Relaxed structures: KS8

In KS8, a fraction x of the S atoms was replaced by Se. Every composition used one cell of 9 atoms with 8 of these sites, and the atoms and the lattice relaxed.

KS8 (I-4m2), relaxed in r2SCAN (our DFT code):
{"group": "I-4m2", "cell": {"a": 6.984, "c": 10.899}, "sites": [["K", "2b", 0, 0, 0.5], ["S", "16j", 0.1822, 0.2667, 0.8349]]}

KS8 (I-4m2), relaxed in r2SCAN+D4 (our DFT code):
{"group": "I-4m2", "cell": {"a": 6.876, "c": 10.758}, "sites": [["K", "2b", 0, 0, 0.5], ["S", "16j", 0.1849, 0.2632, 0.836]]}

KS8 (I-4m2), relaxed in LDA (CP2K):
{"group": "I-4m2", "cell": {"a": 6.67, "c": 10.357}, "sites": [["K", "2a", 0, 0, 0], ["S", "16j", 0.1882, 0.2601, 0.3396]]}

KSe4S4 (I-4), relaxed in PBEsol (our DFT code) (doubtful: it relaxed to a cell whose proportions differ from the given one's by over 8%):
{"group": "I-4", "cell": {"a": 7.425, "c": 10.201}, "sites": [["K", "2b", 0, 0, 0.5], ["S", "8g", 0.1961, 0.2899, 0.1593], ["Se", "8g", 0.1471, 0.7423, 0.1439]]}

KSe4S4 (I-4), relaxed in r2SCAN+D4 (our DFT code):
{"group": "I-4", "cell": {"a": 7.162, "c": 10.79}, "sites": [["K", "2b", 0, 0, 0.5], ["S", "8g", 0.2083, 0.7214, 0.8341], ["Se", "8g", 0.1554, 0.2457, 0.8501]]}

KSe4S4 (I-4), relaxed in MS-B86bl (VASP):
{"group": "I-4", "cell": {"a": 7.995, "c": 11.24}, "sites": [["K", "2a", 0, 0, 0], ["S", "8g", 0.1874, 0.6957, 0.3353], ["Se", "8g", 0.1313, 0.2587, 0.3411]]}

KSe4S4 (I-4), relaxed in HSE06 (our DFT code):
{"group": "I-4", "cell": {"a": 7.516, "c": 10.836}, "sites": [["K", "2b", 0, 0, 0.5], ["S", "8g", 0.1924, 0.709, 0.8359], ["Se", "8g", 0.1376, 0.2506, 0.8457]]}

KSe4S4 (I-4), relaxed in LDA (CP2K):
{"group": "I-4", "cell": {"a": 7.066, "c": 10.204}, "sites": [["K", "2b", 0, 0, 0.5], ["S", "8g", 0.206, 0.7222, 0.8391], ["Se", "8g", 0.1546, 0.2482, 0.8575]]}

KSe8 (I-4m2), relaxed in r2SCAN (our DFT code):
{"group": "I-4m2", "cell": {"a": 7.569, "c": 11.09}, "sites": [["K", "2a", 0, 0, 0], ["Se", "16j", 0.18, 0.2638, 0.3459]]}

KSe8 (I-4m2), relaxed in PBEsol (our DFT code) (doubtful: it relaxed to a cell whose proportions differ from the given one's by over 8%):
{"group": "I-4m2", "cell": {"a": 7.661, "c": 10.335}, "sites": [["K", "2a", 0, 0, 0], ["Se", "16j", 0.1707, 0.2661, 0.3541]]}

KSe8 (I-4m2), relaxed in HSE06 (our DFT code):
{"group": "I-4m2", "cell": {"a": 7.834, "c": 10.903}, "sites": [["K", "2a", 0, 0, 0], ["Se", "16j", 0.1659, 0.2688, 0.6532]]}

KSe8 (I-4m2), relaxed in LDA (CP2K):
{"group": "I-4m2", "cell": {"a": 7.385, "c": 10.283}, "sites": [["K", "2a", 0, 0, 0], ["Se", "16j", 0.1761, 0.2585, 0.6448]]}
